Relaxed structures: VPtB

Films of VPtB were cut with (001) or (100) faces. Each has the bulk's composition, and bare surfaces. Indices refer to the conventional cell of the ordered crystal (Cmcm). The in-plane lattice was held at the bulk's, and all atoms relaxed.

VPtB (Cmcm), relaxed in PBEsol:
{"group": "Cmcm", "cell": {"a": 3.102, "b": 14.651, "c": 2.912}, "sites": [["B", "4c", 0, 0.4688, 0.75], ["Pt", "4c", 0, 0.3142, 0.75], ["V", "4c", 0, 0.0787, 0.75]]}

The (001) surface of VPtB (Cmcm), 10.2 Å film, relaxed in r2SCAN:
21
Lattice="7.5164 0.009 0 -0.6504 3.0495 0 0 0 21.7361" pbc="T T F"
B 0.158 1.628 6.451
Pt 2.27 2.078 6.523
V 5.842 2.84 6.496
Pt 4.527 0.966 7.74
V 1.14 0.243 7.887
B 6.741 1.438 7.9
B 0.103 1.616 9.389
Pt 2.342 2.094 9.447
V 5.711 2.812 9.352
V 1.085 0.231 10.868
Pt 4.537 0.968 10.868
B 6.708 1.431 10.868
B 0.103 1.616 12.347
Pt 2.342 2.094 12.289
V 5.711 2.812 12.384
V 1.14 0.243 13.85
B 6.741 1.438 13.836
Pt 4.527 0.966 13.996
Pt 2.27 2.078 15.213
V 5.842 2.84 15.24
B 0.158 1.628 15.286

The (001) surface of VPtB (Cmcm), 10.2 Å film, relaxed in PBEsol:
21
Lattice="7.4936 0.0133 0 -0.6467 3.032 0 0 0 21.7361" pbc="T T F"
B 0.17 1.621 6.476
V 5.815 2.825 6.53
Pt 2.281 2.071 6.567
Pt 4.504 0.961 7.795
V 1.129 0.241 7.92
B 6.719 1.433 7.916
B 0.106 1.608 9.401
V 5.689 2.798 9.367
Pt 2.348 2.086 9.457
V 1.087 0.232 10.868
Pt 4.516 0.963 10.868
B 6.686 1.426 10.868
B 0.106 1.608 12.335
Pt 2.348 2.086 12.279
V 5.689 2.798 12.369
V 1.129 0.241 13.817
B 6.719 1.433 13.82
Pt 4.504 0.961 13.941
Pt 2.281 2.071 15.169
V 5.815 2.825 15.207
B 0.17 1.621 15.26

The (100) surface of VPtB (Cmcm), 9.3 Å film, relaxed in r2SCAN:
36
Lattice="14.7059 0 0 0 2.9296 0 0 0 20.7845" pbc="T T F"
B 14.256 0.732 6.533
B 0.45 2.197 6.533
V 8.376 0.732 6.56
Pt 12.106 0.732 6.596
Pt 2.6 2.197 6.596
V 6.33 2.197 6.56
Pt 4.608 0.732 7.844
Pt 10.098 2.197 7.844
V 1.142 0.732 8.069
B 6.876 0.732 8.08
B 7.83 2.197 8.08
V 13.564 2.197 8.069
V 8.536 0.732 9.583
V 6.169 2.197 9.583
Pt 11.961 0.732 9.668
B 14.252 0.732 9.654
B 0.454 2.197 9.654
Pt 2.745 2.197 9.668
Pt 4.608 0.732 11.116
B 6.899 0.732 11.131
B 7.807 2.197 11.131
Pt 10.097 2.197 11.116
V 1.184 0.732 11.202
V 13.522 2.197 11.202
V 8.495 0.732 12.715
B 14.229 0.732 12.705
B 0.477 2.197 12.705
V 6.211 2.197 12.715
Pt 11.961 0.732 12.941
Pt 2.745 2.197 12.941
V 1.023 0.732 14.225
Pt 4.753 0.732 14.188
Pt 9.953 2.197 14.188
V 13.683 2.197 14.225
B 6.903 0.732 14.252
B 7.803 2.197 14.252

The (100) surface of VPtB (Cmcm), 9.3 Å film, relaxed in PBEsol:
36
Lattice="14.6631 0 0 0 2.9113 0 0 0 20.7845" pbc="T T F"
B 14.205 0.728 6.546
B 0.458 2.184 6.546
V 8.349 0.728 6.58
Pt 12.058 0.728 6.62
Pt 2.605 2.184 6.62
V 6.314 2.184 6.58
Pt 4.592 0.728 7.873
Pt 10.071 2.184 7.873
V 1.134 0.728 8.081
B 6.852 0.728 8.101
B 7.811 2.184 8.101
V 13.529 2.184 8.081
V 8.517 0.728 9.597
V 6.146 2.184 9.597
Pt 11.914 0.728 9.655
B 14.204 0.728 9.655
B 0.459 2.184 9.655
Pt 2.749 2.184 9.655
Pt 4.583 0.728 11.13
B 6.872 0.728 11.13
B 7.791 2.184 11.13
Pt 10.08 2.184 11.13
V 1.186 0.728 11.187
V 13.477 2.184 11.187
V 8.465 0.728 12.704
B 14.184 0.728 12.684
B 0.479 2.184 12.684
V 6.198 2.184 12.704
Pt 11.924 0.728 12.911
Pt 2.739 2.184 12.911
V 1.018 0.728 14.204
Pt 4.727 0.728 14.164
B 6.874 0.728 14.239
B 7.789 2.184 14.239
Pt 9.936 2.184 14.164
V 13.645 2.184 14.204
